Relaxed structures from a DFT study of the gas-phase reaction WCl5 + Si(NH2)3 → WCl4 + SiCl(NH2)3; second reactant: a molecular model of a K centre, surface modeled: silicon nitride

They can include metastable forms and fragments. Learned potentials proposed many of the starting structures.

The products' complex (5 Cl, 6 H, 3 N, 1 Si and 1 W atoms, triplet), relaxed in ωB97X-D3(BJ):
16
pbc="F F F"
W -0.536 1.654 1.348
Cl -0.15 3.607 0.266
Cl -1.656 2.568 3.139
Cl 1.181 0.818 2.604
Cl -2.31 0.44 0.61
Cl 2.151 -1.314 -1.965
N 0.404 -1.794 0.637
H 0.157 -2.771 0.654
H 0.874 -1.485 1.473
Si 0.475 -0.95 -0.814
N -0.818 -1.261 -1.844
H -0.692 -1.438 -2.827
H -1.777 -1.175 -1.551
N 0.646 0.776 -0.378
H 0.432 1.341 -1.198
H 1.618 0.983 -0.155
